Relaxed structures: Fm-3m Ag(111) on C2/m Zn2V2O7(110)

11 cells of Ag(111) on 3 of Zn2V2O7(110), with [1-21] along [001]; the film is strained by −0.1% and −1.1% in the plane and +0.6% along its normal. The learned potential PET-MAD placed the film on the substrate, for up to three pairs of terminations. DFT then relaxed up to 6 Å on each side of the interface, with the rest of the substrate held and the rest of the film rigid, and the same atoms of each slab alone.

The interface (Ag55O84V24Zn24), relaxed in r2SCAN+rVV10:
187
Lattice="4.9676 0 0 -2.3415 15.7889 0 0 0 44.8" pbc="T T F"
O 4.571 2.389 6.899
O 3.79 7.651 6.899
O 3.01 12.915 6.899
O 2.703 0.078 7.031
O 1.923 5.341 7.031
O 1.142 10.604 7.031
Zn 0.999 3.667 7.54
Zn 0.218 8.93 7.54
Zn -0.562 14.193 7.54
V 3.469 1.421 7.754
V 2.689 6.684 7.754
V 1.908 11.947 7.754
O 2.31 2.457 8.507
O 1.53 7.72 8.507
O 0.749 12.983 8.507
O 4.417 0.749 9.07
O 3.637 6.012 9.07
O 2.856 11.275 9.07
O 0.381 3.949 9.393
O -0.4 9.212 9.393
O -1.18 14.475 9.393
V -0.548 5.05 10.279
V -1.329 10.313 10.279
V -2.109 15.576 10.279
Zn 1.823 2.77 10.536
Zn 1.043 8.033 10.536
Zn 0.262 13.296 10.536
O 1.154 0.965 11.082
O 3.063 4.314 11.113
O 0.373 6.228 11.082
O 2.282 9.577 11.113
O -0.407 11.491 11.082
O 1.502 14.84 11.113
O 0.576 3.762 11.941
O -0.205 9.025 11.941
O -0.985 14.288 11.941
O 3.314 1.865 12.079
O 2.533 7.128 12.079
O 1.753 12.391 12.079
Zn 2.626 0.043 12.487
Zn 1.846 5.306 12.487
Zn 1.065 10.569 12.487
V 4.232 3.072 12.847
V 3.452 8.335 12.847
V 2.671 13.598 12.847
O 3.314 4.16 13.775
O 2.533 9.423 13.775
O 1.753 14.686 13.775
O 0.142 2.174 14.062
O -0.638 7.437 14.062
O -1.419 12.7 14.062
O 1.938 0.188 14.348
O 1.158 5.451 14.348
O 0.377 10.714 14.348
V 1.02 1.276 15.277
V 0.239 6.539 15.277
V -0.541 11.802 15.277
Zn 2.626 4.305 15.637
Zn 1.846 9.568 15.637
Zn 1.065 14.831 15.637
O 1.938 2.483 16.044
O 1.158 7.746 16.044
O 0.378 13.009 16.044
O 4.662 0.594 16.2
O 3.882 5.856 16.2
O 3.101 11.119 16.2
O 2.151 0.036 16.954
O 1.37 5.299 16.954
O 0.59 10.562 16.954
O 4.094 3.409 17.11
O 3.314 8.672 17.11
O 2.533 13.935 17.11
Zn 3.407 1.587 17.518
Zn 2.626 6.85 17.518
Zn 1.846 12.113 17.518
V 0.045 4.617 17.878
V -0.735 9.88 17.878
V -1.516 15.143 17.878
O 4.875 0.442 18.807
O 4.094 5.705 18.807
O 3.314 10.967 18.807
O 0.923 3.719 19.093
O 0.142 8.982 19.093
O -0.638 14.244 19.093
O 2.719 1.733 19.379
O 1.938 6.996 19.379
O 1.158 12.258 19.379
V 1.8 2.82 20.308
V 1.02 8.084 20.308
V 0.239 13.346 20.308
Zn 4.187 0.587 20.668
Zn 3.407 5.85 20.668
Zn 2.626 11.113 20.668
O 2.699 4.014 21.096
O 1.923 9.274 21.084
O 1.146 14.538 21.093
O 0.514 2.102 21.25
O -0.259 7.375 21.277
O -1.047 12.63 21.254
O 2.986 1.57 22.041
O 1.422 12.095 22.038
O -0.125 4.938 22.069
O 2.208 6.832 22.071
O -0.908 10.19 22.084
O -1.661 15.45 22.073
Zn 4.202 3.134 22.594
Zn 3.438 8.38 22.632
Zn 2.644 13.65 22.59
V 1.574 0.893 22.829
V 0.785 6.154 22.843
V 0.013 11.412 22.832
O 0.678 1.982 23.787
O -0.853 12.506 23.809
O -0.089 7.209 23.858
O 0.813 10.396 24.041
O 1.556 5.101 24.053
O 0.024 15.703 24.084
O 3.661 3.411 24.592
O 2.925 8.697 24.621
O 2.133 13.976 24.58
V 2.49 4.436 25.321
V 1.771 9.764 25.318
V 0.986 15.016 25.323
Zn -0.002 2.249 25.606
Zn -1.531 12.825 25.626
Zn -0.775 7.519 25.698
O 4.126 0.527 26.133
O 3.249 5.748 26.13
O 2.541 11.105 26.084
O 1.417 3.478 26.302
O 0.7 8.851 26.316
O -0.082 14.068 26.302
Ag 2.464 2.627 28.436
Ag -0.026 4.067 28.43
Ag -0.062 1.192 28.462
Ag 2.485 5.543 28.476
Ag 0.014 6.937 28.473
Ag 2.534 8.366 28.451
Ag 0.019 9.808 28.454
Ag 2.55 11.267 28.46
Ag 0.069 12.671 28.46
Ag 2.549 14.1 28.498
Ag 0.044 15.557 28.499
Ag 3.246 1.189 30.798
Ag 0.785 2.621 30.787
Ag 3.288 4.055 30.783
Ag 0.824 5.487 30.789
Ag 3.319 6.929 30.817
Ag 0.85 8.366 30.805
Ag 3.337 9.797 30.789
Ag 0.869 11.225 30.781
Ag -1.599 12.66 30.81
Ag 0.887 14.105 30.816
Ag -1.593 15.544 30.813
Ag 1.601 1.186 33.146
Ag 4.097 2.621 33.146
Ag 1.626 4.056 33.146
Ag 4.123 5.492 33.146
Ag 1.652 6.927 33.146
Ag -0.819 8.363 33.146
Ag 1.678 9.798 33.146
Ag -0.793 11.233 33.146
Ag 1.704 12.669 33.146
Ag -0.767 14.104 33.146
Ag 1.73 15.539 33.146
Ag -0.057 1.187 35.509
Ag 2.44 2.622 35.509
Ag -0.031 4.057 35.509
Ag 2.465 5.493 35.509
Ag -0.005 6.928 35.509
Ag 2.491 8.363 35.509
Ag 0.02 9.799 35.509
Ag 2.517 11.234 35.509
Ag 0.046 12.669 35.509
Ag 2.543 14.105 35.509
Ag 0.072 15.54 35.509
Ag 3.255 1.181 37.882
Ag 0.784 2.616 37.882
Ag 3.28 4.052 37.882
Ag 0.81 5.487 37.882
Ag 3.306 6.922 37.882
Ag 0.835 8.358 37.882
Ag 3.332 9.793 37.882
Ag 0.861 11.228 37.882
Ag -1.61 12.664 37.882
Ag 0.887 14.099 37.882
Ag -1.584 15.535 37.882

The strained slab of Fm-3m Ag(111) alone (Ag55), relaxed in r2SCAN+rVV10:
55
Lattice="4.9676 0 0 -2.3415 15.7889 0 0 0 23.04" pbc="T T F"
Ag -0.05 1.195 6.782
Ag 2.448 2.633 6.786
Ag -0.018 4.067 6.787
Ag 2.479 5.501 6.785
Ag 0.008 6.937 6.787
Ag 2.504 8.371 6.785
Ag 0.032 9.808 6.788
Ag 2.529 11.242 6.787
Ag 0.057 12.68 6.788
Ag 2.552 14.114 6.788
Ag 0.078 15.549 6.784
Ag 3.268 1.185 9.161
Ag 0.797 2.617 9.162
Ag 3.294 4.055 9.163
Ag 0.824 5.49 9.164
Ag 3.32 6.925 9.162
Ag 0.85 8.362 9.163
Ag 3.344 9.796 9.164
Ag 0.873 11.233 9.164
Ag -1.6 12.667 9.163
Ag 0.901 14.102 9.163
Ag -1.57 15.537 9.163
Ag 1.608 1.17 11.522
Ag 4.104 2.605 11.522
Ag 1.633 4.041 11.522
Ag 4.13 5.476 11.522
Ag 1.659 6.911 11.522
Ag -0.812 8.347 11.522
Ag 1.685 9.782 11.522
Ag -0.786 11.217 11.522
Ag 1.711 12.653 11.522
Ag -0.76 14.088 11.522
Ag 1.737 15.523 11.522
Ag -0.05 1.171 13.885
Ag 2.447 2.606 13.885
Ag -0.024 4.041 13.885
Ag 2.473 5.477 13.885
Ag 0.002 6.912 13.885
Ag 2.498 8.348 13.885
Ag 0.028 9.783 13.885
Ag 2.524 11.218 13.885
Ag 0.053 12.654 13.885
Ag 2.55 14.089 13.885
Ag 0.079 15.524 13.885
Ag 3.262 1.165 16.258
Ag 0.791 2.601 16.258
Ag 3.287 4.036 16.258
Ag 0.817 5.471 16.258
Ag 3.313 6.907 16.258
Ag 0.842 8.342 16.258
Ag 3.339 9.777 16.258
Ag 0.868 11.213 16.258
Ag -1.603 12.648 16.258
Ag 0.894 14.083 16.258
Ag -1.577 15.519 16.258
